Relaxed structures: I4/mmm La2BiO2(101) on Fm-3m Cu(110)

3 cells of La2BiO2(101) on 10 of Cu(110), with [1-1-1] along [1-1-4]; the film is strained by +1.6% and −0.9% in the plane and −0.6% along its normal. The learned potential PET-MAD placed the film on the substrate, for up to three pairs of terminations. DFT then relaxed up to 6 Å on each side of the interface, with the rest of the substrate held and the rest of the film rigid, and the same atoms of each slab alone.

The interface (9 Bi, 100 Cu, 18 La and 18 O atoms), relaxed in r2SCAN+rVV10:
145
Lattice="2.5239 7.1388 0 -10.0957 7.1388 0 0 0 38.4" pbc="T T F"
Cu -1.258 1.783 7.489
Cu -6.306 5.352 7.489
Cu -3.782 5.352 7.489
Cu -1.258 5.352 7.489
Cu 1.266 5.352 7.489
Cu -8.83 8.921 7.489
Cu -6.306 8.921 7.489
Cu -3.782 8.921 7.489
Cu -1.258 8.922 7.489
Cu -6.306 12.491 7.489
Cu -5.044 3.568 8.624
Cu -2.52 3.568 8.624
Cu 0.004 3.568 8.624
Cu -10.092 7.137 8.624
Cu -7.568 7.137 8.624
Cu -5.044 7.137 8.624
Cu -2.52 7.137 8.624
Cu 0.004 7.137 8.624
Cu -7.568 10.706 8.624
Cu -5.044 10.706 8.624
Cu -1.257 1.785 9.921
Cu -6.305 5.354 9.921
Cu -3.781 5.354 9.921
Cu -1.257 5.354 9.921
Cu 1.267 5.354 9.921
Cu -8.829 8.924 9.921
Cu -6.305 8.924 9.921
Cu -3.781 8.924 9.921
Cu -1.257 8.924 9.921
Cu -6.305 12.493 9.921
Cu -5.046 3.569 11.156
Cu -2.523 3.569 11.156
Cu 0.001 3.569 11.156
Cu -10.094 7.139 11.156
Cu -7.57 7.139 11.156
Cu -5.046 7.139 11.156
Cu -2.523 7.139 11.156
Cu 0.001 7.139 11.156
Cu -7.57 10.708 11.156
Cu -5.046 10.708 11.156
Cu -1.262 1.785 12.394
Cu -6.31 5.354 12.394
Cu -3.786 5.354 12.394
Cu -1.262 5.354 12.394
Cu 1.262 5.354 12.394
Cu -8.834 8.924 12.394
Cu -6.31 8.924 12.394
Cu -3.786 8.924 12.394
Cu -1.262 8.924 12.394
Cu -6.31 12.493 12.394
Cu -0.001 0.003 13.647
Cu 0 3.569 13.641
Cu -7.57 7.133 13.644
Cu 0 7.147 13.648
Cu -7.567 10.706 13.644
Cu -5.057 3.577 13.67
Cu -2.525 3.584 13.663
Cu -5.048 7.13 13.688
Cu -2.521 7.134 13.662
Cu -5.042 10.708 13.665
Cu -1.274 1.803 14.905
Cu -3.793 5.361 14.941
Cu -1.244 5.36 14.913
Cu 1.276 5.361 14.9
Cu -8.826 8.925 14.89
Cu -6.306 8.908 14.904
Cu -3.779 8.901 14.913
Cu -1.268 8.944 14.914
Cu -6.311 12.482 14.911
Cu -6.307 5.354 14.953
Cu 0.006 3.588 16.116
Cu -7.578 7.114 16.125
Cu -10.083 7.165 16.135
Cu 0.005 7.152 16.143
Cu -5.047 3.605 16.208
Cu -2.524 3.627 16.186
Cu -2.514 7.093 16.165
Cu -7.568 10.702 16.152
Cu -5.033 10.683 16.157
Cu -5.061 7.092 16.282
Cu -1.217 1.844 17.413
Cu 1.257 5.395 17.377
Cu -3.74 8.844 17.382
Cu -8.806 8.949 17.42
Cu -6.339 8.872 17.408
Cu -1.242 8.937 17.374
Cu -6.309 12.47 17.404
Cu -1.281 5.367 17.497
Cu -6.294 5.332 17.572
Cu -3.811 5.41 17.629
Cu 0.041 3.574 18.576
Cu -7.586 7.148 18.563
Cu -10.039 7.245 18.627
Cu 0.016 7.297 18.639
Cu -4.973 10.426 18.582
Cu -2.502 3.541 18.68
Cu -2.496 7.176 18.675
Cu -7.518 10.669 18.679
Cu -2.527 10.661 18.688
Cu -5.056 7.375 18.939
Bi 1.226 5.518 20.113
Bi -5.639 12.16 20.241
Bi -1.373 8.965 20.384
O -5.116 7.497 21.035
La -3.996 5.439 21.332
O -1.802 4.981 21.426
La -7.418 7.902 21.531
O -8.588 9.764 21.504
La -0.748 2.955 21.61
La -4.108 8.88 22.74
La -0.78 6.454 22.847
La -7.566 11.26 22.942
O -3.105 6.823 23.13
O -6.402 9.183 23.211
O 0.194 4.328 23.331
Bi -6.416 5.066 24.009
Bi 0.029 0.415 24.107
Bi -3.616 3.076 24.123
O -4.449 8.453 25.145
O -1.094 6.078 25.19
O -7.825 10.781 25.24
La -3.434 6.351 25.462
La -6.768 8.669 25.505
La -0.108 3.908 25.568
La -0.041 7.549 26.672
La -3.407 9.928 26.672
La -6.772 12.308 26.672
O 0.99 5.432 27.091
O -2.376 7.812 27.091
O -5.741 10.192 27.091
Bi -2.597 3.928 28.447
Bi -5.962 6.308 28.447
Bi -9.327 8.687 28.447
O -0.388 7.053 29.033
O -3.753 9.433 29.033
O -7.118 11.812 29.033
La 0.641 4.94 29.303
La -2.724 7.32 29.303
La -6.089 9.7 29.303
La 0.543 8.372 30.55
La -2.822 10.751 30.55
La -6.188 13.131 30.55
O 1.644 6.359 30.966
O -1.721 8.738 30.966
O -5.086 11.118 30.966

The strained slab of I4/mmm La2BiO2(101) alone (9 Bi, 18 La and 18 O atoms), relaxed in r2SCAN+rVV10:
45
Lattice="2.5239 7.1388 0 -10.0957 7.1388 0 0 0 23.04" pbc="T T F"
Bi 2.181 7.051 6.684
O -4.945 7.711 6.748
Bi -1.211 9.441 6.68
Bi -4.584 11.832 6.679
O -1.591 5.323 6.762
O -8.323 10.097 6.754
La -0.488 3.319 6.938
La -3.847 5.704 6.929
La -7.196 8.106 6.894
La -0.681 6.61 8.434
La -4.049 8.991 8.437
La -7.42 11.364 8.442
O 0.305 4.439 8.803
O -3.058 6.821 8.797
O -6.429 9.191 8.79
Bi 0.092 0.565 9.612
Bi -3.276 2.942 9.608
Bi -6.64 5.321 9.608
O -1.065 6.07 10.773
O -4.432 8.449 10.771
O -7.794 10.826 10.776
La -0.053 3.936 11.013
La -3.415 6.315 11.009
La -6.781 8.693 11.006
La -0.017 7.555 12.182
La -3.382 9.934 12.182
La -6.747 12.314 12.182
O 1.014 5.439 12.6
O -2.351 7.818 12.6
O -5.716 10.198 12.6
Bi -2.572 3.934 13.956
Bi -5.937 6.314 13.956
Bi -9.303 8.693 13.956
O -0.363 7.059 14.542
O -3.728 9.439 14.542
O -7.093 11.818 14.542
La 0.666 4.947 14.812
La -2.699 7.326 14.812
La -6.065 9.706 14.812
La 0.567 8.378 16.059
La -2.798 10.758 16.059
La -6.163 13.137 16.059
O 1.669 6.365 16.475
O -1.696 8.744 16.475
O -5.061 11.124 16.475

The interface (9 Bi, 100 Cu, 18 La and 18 O atoms), relaxed in r2SCAN+rVV10:
145
Lattice="2.5239 7.1388 0 -10.0957 7.1388 0 0 0 35.84" pbc="T T F"
Cu -1.258 1.783 6.562
Cu -6.306 5.352 6.562
Cu -3.782 5.352 6.562
Cu -1.258 5.352 6.562
Cu 1.266 5.352 6.562
Cu -8.83 8.921 6.562
Cu -6.306 8.921 6.562
Cu -3.782 8.921 6.562
Cu -1.258 8.922 6.562
Cu -6.306 12.491 6.562
Cu -5.044 3.568 7.697
Cu -2.52 3.568 7.697
Cu 0.004 3.568 7.697
Cu -10.092 7.137 7.697
Cu -7.568 7.137 7.697
Cu -5.044 7.137 7.697
Cu -2.52 7.137 7.697
Cu 0.004 7.137 7.697
Cu -7.568 10.706 7.697
Cu -5.044 10.706 7.697
Cu -1.257 1.785 8.994
Cu -6.305 5.354 8.994
Cu -3.781 5.354 8.994
Cu -1.257 5.354 8.994
Cu 1.267 5.354 8.994
Cu -8.829 8.924 8.994
Cu -6.305 8.924 8.994
Cu -3.781 8.924 8.994
Cu -1.257 8.924 8.994
Cu -6.305 12.493 8.994
Cu -5.046 3.569 10.229
Cu -2.523 3.569 10.229
Cu 0.001 3.569 10.229
Cu -10.094 7.139 10.229
Cu -7.57 7.139 10.229
Cu -5.046 7.139 10.229
Cu -2.523 7.139 10.229
Cu 0.001 7.139 10.229
Cu -7.57 10.708 10.229
Cu -5.046 10.708 10.229
Cu -1.262 1.785 11.468
Cu -6.31 5.354 11.468
Cu -3.786 5.354 11.468
Cu -1.262 5.354 11.468
Cu 1.262 5.354 11.468
Cu -8.834 8.924 11.468
Cu -6.31 8.924 11.468
Cu -3.786 8.924 11.468
Cu -1.262 8.924 11.468
Cu -6.31 12.493 11.468
Cu -0.005 0.007 12.744
Cu -5.052 3.58 12.731
Cu -2.524 3.576 12.721
Cu 0.001 3.565 12.729
Cu -7.576 7.138 12.723
Cu -5.039 7.136 12.722
Cu -0.006 7.145 12.71
Cu -7.572 10.697 12.695
Cu -2.525 7.136 12.756
Cu -5.051 10.707 12.755
Cu -1.264 1.799 13.988
Cu -1.263 5.346 13.999
Cu -6.317 5.363 13.988
Cu -3.779 5.36 14.012
Cu 1.255 5.353 13.958
Cu -8.846 8.894 14.011
Cu -6.304 8.895 13.987
Cu -3.783 8.927 13.995
Cu -1.273 8.948 13.974
Cu -6.315 12.509 13.975
Cu -0.018 7.15 15.142
Cu -7.569 10.689 15.101
Cu 0.013 3.549 15.241
Cu -5.062 3.607 15.23
Cu -2.511 3.601 15.23
Cu -7.581 7.127 15.24
Cu -5.03 7.128 15.219
Cu 2.481 7.119 15.286
Cu -2.514 7.153 15.294
Cu -5.07 10.705 15.273
Cu -1.254 1.826 16.532
Cu 1.211 5.32 16.482
Cu -6.327 5.363 16.517
Cu -6.296 8.86 16.541
Cu -1.264 9.024 16.478
Cu -6.345 12.502 16.534
Cu -3.73 5.394 16.597
Cu -1.254 5.358 16.6
Cu -8.906 8.766 16.613
Cu -3.801 8.945 16.562
Cu -7.673 10.592 17.398
Cu 0.008 7.234 17.471
Cu -5.002 3.646 17.682
Cu -2.497 3.594 17.749
Cu -5.079 7.06 17.681
Cu -5.055 10.759 17.716
Cu -0.022 3.515 17.754
Cu -7.56 7.102 17.77
Cu -2.468 7.266 17.772
Cu 2.432 7.014 17.855
O 1.741 6.223 19.58
O -1.892 8.082 19.615
O -5.074 10.787 19.664
La -0.614 6.212 20.05
La -4.096 8.697 20.017
La -7.315 11.305 19.965
La -3.218 2.679 20.95
La -6.454 5.2 21.007
La -9.857 7.677 21.079
O 0.398 7.841 21.402
O -2.927 10.214 21.361
O -6.21 12.762 21.377
Bi 0.337 3.812 22.397
Bi -3.221 6.232 22.408
Bi -6.746 8.839 22.396
O 2.431 7.157 23.341
O -0.919 9.52 23.309
O -4.252 11.924 23.305
La -3.225 9.82 23.744
La -6.578 12.222 23.727
La 0.11 7.429 23.767
La -2.422 3.838 24.999
La -5.787 6.218 24.999
La -9.152 8.597 24.999
O -1.386 1.72 25.267
O -4.751 4.099 25.267
O -8.117 6.479 25.267
Bi 0.854 4.887 26.49
Bi -2.511 7.267 26.49
Bi -5.876 9.646 26.49
O -2.758 3.35 27.25
O -6.123 5.729 27.25
O -9.488 8.109 27.25
La 0.772 8.346 27.601
La -2.593 10.726 27.601
La -5.958 13.105 27.601
La -1.951 4.496 29.098
La -5.316 6.875 29.098
La -8.682 9.255 29.098
O -0.839 2.493 29.263
O -4.204 4.873 29.263
O -7.569 7.253 29.263
Bi 1.308 5.536 29.391
Bi -2.057 7.915 29.391
Bi -5.422 10.295 29.391

The strained slab of I4/mmm La2BiO2(101) alone (9 Bi, 18 La and 18 O atoms), relaxed in r2SCAN+rVV10:
45
Lattice="2.5239 7.1388 0 -10.0957 7.1388 0 0 0 23.04" pbc="T T F"
O 1.761 6.177 6.616
O -1.607 8.556 6.615
O -4.974 10.938 6.615
La -0.509 6.545 7.038
La -3.874 8.925 7.037
La -7.239 11.303 7.039
La -3.123 2.845 8.277
La -6.489 5.224 8.278
La -9.854 7.603 8.277
O 0.438 7.878 8.538
O -2.929 10.258 8.538
O -6.296 12.636 8.54
Bi 0.128 3.895 9.176
Bi -3.226 6.268 9.181
Bi -6.582 8.638 9.174
O 2.403 7.089 10.467
O -0.965 9.467 10.467
O -4.331 11.846 10.467
La 0.07 7.361 10.915
La -3.294 9.74 10.915
La -6.658 12.121 10.917
La -2.423 3.844 12.045
La -5.788 6.224 12.045
La -9.153 8.604 12.045
O -1.387 1.726 12.312
O -4.752 4.106 12.312
O -8.117 6.485 12.312
Bi 0.854 4.894 13.535
Bi -2.512 7.273 13.535
Bi -5.877 9.653 13.535
O -2.759 3.356 14.295
O -6.124 5.736 14.295
O -9.489 8.116 14.295
La 0.771 8.353 14.646
La -2.594 10.732 14.646
La -5.959 13.112 14.646
La -1.952 4.502 16.144
La -5.317 6.882 16.144
La -8.682 9.261 16.144
O -0.84 2.5 16.308
O -4.205 4.88 16.308
O -7.57 7.259 16.308
Bi 1.307 5.542 16.436
Bi -2.058 7.922 16.436
Bi -5.423 10.301 16.436
